Relaxed structures: Rb2CrH5

In Rb2CrH5, a fraction x of the Rb atoms was replaced by K. Every composition used one cell of 8 atoms with 2 of these sites, and the atoms and the lattice relaxed.

Rb2CrH5 (P4/mmm), spin-polarized, not the ground state, relaxed in optPBE-vdW (VASP):
{"group": "P4/mmm", "cell": {"a": 6.288, "c": 3.691}, "sites": [["Cr", "1a", 0, 0, 0], ["H", "1b", 0, 0, 0.5], ["H", "4j", 0.1971, 0.1971, 0], ["Rb", "2e", 0, 0.5, 0.5]]}

Rb2CrH5 (P4/mmm), spin-polarized, not the ground state, relaxed in HISS (our DFT code):
{"group": "P4/mmm", "cell": {"a": 6.259, "c": 3.661}, "sites": [["Cr", "1a", 0, 0, 0], ["H", "1b", 0, 0, 0.5], ["H", "4j", 0.1957, 0.1957, 0], ["Rb", "2e", 0, 0.5, 0.5]]}

KRbCrH5 (Pmmm), spin-polarized, not the ground state, relaxed in PBEsol (our DFT code):
{"group": "Pmmm", "cell": {"a": 3.58, "b": 5.912, "c": 6.238}, "sites": [["Cr", "1a", 0, 0, 0], ["H", "1b", 0.5, 0, 0], ["H", "4u", 0, 0.2073, 0.1945], ["K", "1f", 0.5, 0.5, 0], ["Rb", "1d", 0.5, 0, 0.5]]}

KRbCrH5 (Pmmm), spin-polarized, not the ground state, relaxed in r2SCAN (our DFT code):
{"group": "Pmmm", "cell": {"a": 3.617, "b": 5.96, "c": 6.314}, "sites": [["Cr", "1a", 0, 0, 0], ["H", "1b", 0.5, 0, 0], ["H", "4u", 0, 0.2068, 0.1934], ["K", "1f", 0.5, 0.5, 0], ["Rb", "1d", 0.5, 0, 0.5]]}

KRbCrH5 (Pmmm), spin-polarized, not the ground state, relaxed in optPBE-vdW (VASP):
{"group": "Pmmm", "cell": {"a": 3.643, "b": 5.962, "c": 6.32}, "sites": [["Cr", "1a", 0, 0, 0], ["H", "1b", 0.5, 0, 0], ["H", "4u", 0, 0.2086, 0.1949], ["K", "1f", 0.5, 0.5, 0], ["Rb", "1d", 0.5, 0, 0.5]]}

KRbCrH5 (Pmmm), spin-polarized, not the ground state, relaxed in r2SCAN+rVV10 (our DFT code):
{"group": "Pmmm", "cell": {"a": 3.602, "b": 5.908, "c": 6.262}, "sites": [["Cr", "1a", 0, 0, 0], ["H", "1b", 0.5, 0, 0], ["H", "4u", 0, 0.2086, 0.1949], ["K", "1f", 0.5, 0.5, 0], ["Rb", "1d", 0.5, 0, 0.5]]}

KRbCrH5 (Pmmm), spin-polarized, not the ground state, relaxed in HISS (our DFT code):
{"group": "Pmmm", "cell": {"a": 3.618, "b": 5.956, "c": 6.284}, "sites": [["Cr", "1a", 0, 0, 0], ["H", "1b", 0.5, 0, 0], ["H", "4u", 0, 0.2062, 0.1939], ["K", "1f", 0.5, 0.5, 0], ["Rb", "1d", 0.5, 0, 0.5]]}

K2CrH5 (P4/mmm), spin-polarized, not the ground state, relaxed in PBEsol (our DFT code):
{"group": "P4/mmm", "cell": {"a": 5.934, "c": 3.544}, "sites": [["Cr", "1a", 0, 0, 0], ["H", "1b", 0, 0, 0.5], ["H", "4j", 0.2053, 0.2053, 0], ["K", "2e", 0, 0.5, 0.5]]}

K2CrH5 (P4/mmm), spin-polarized, not the ground state, relaxed in r2SCAN (our DFT code):
{"group": "P4/mmm", "cell": {"a": 5.984, "c": 3.577}, "sites": [["Cr", "1a", 0, 0, 0], ["H", "1b", 0, 0, 0.5], ["H", "4j", 0.2047, 0.2047, 0], ["K", "2e", 0, 0.5, 0.5]]}

K2CrH5 (P4/mmm), spin-polarized, not the ground state, relaxed in HISS (our DFT code):
{"group": "P4/mmm", "cell": {"a": 5.978, "c": 3.579}, "sites": [["Cr", "1a", 0, 0, 0], ["H", "1b", 0, 0, 0.5], ["H", "4j", 0.2043, 0.2043, 0], ["K", "2e", 0, 0.5, 0.5]]}
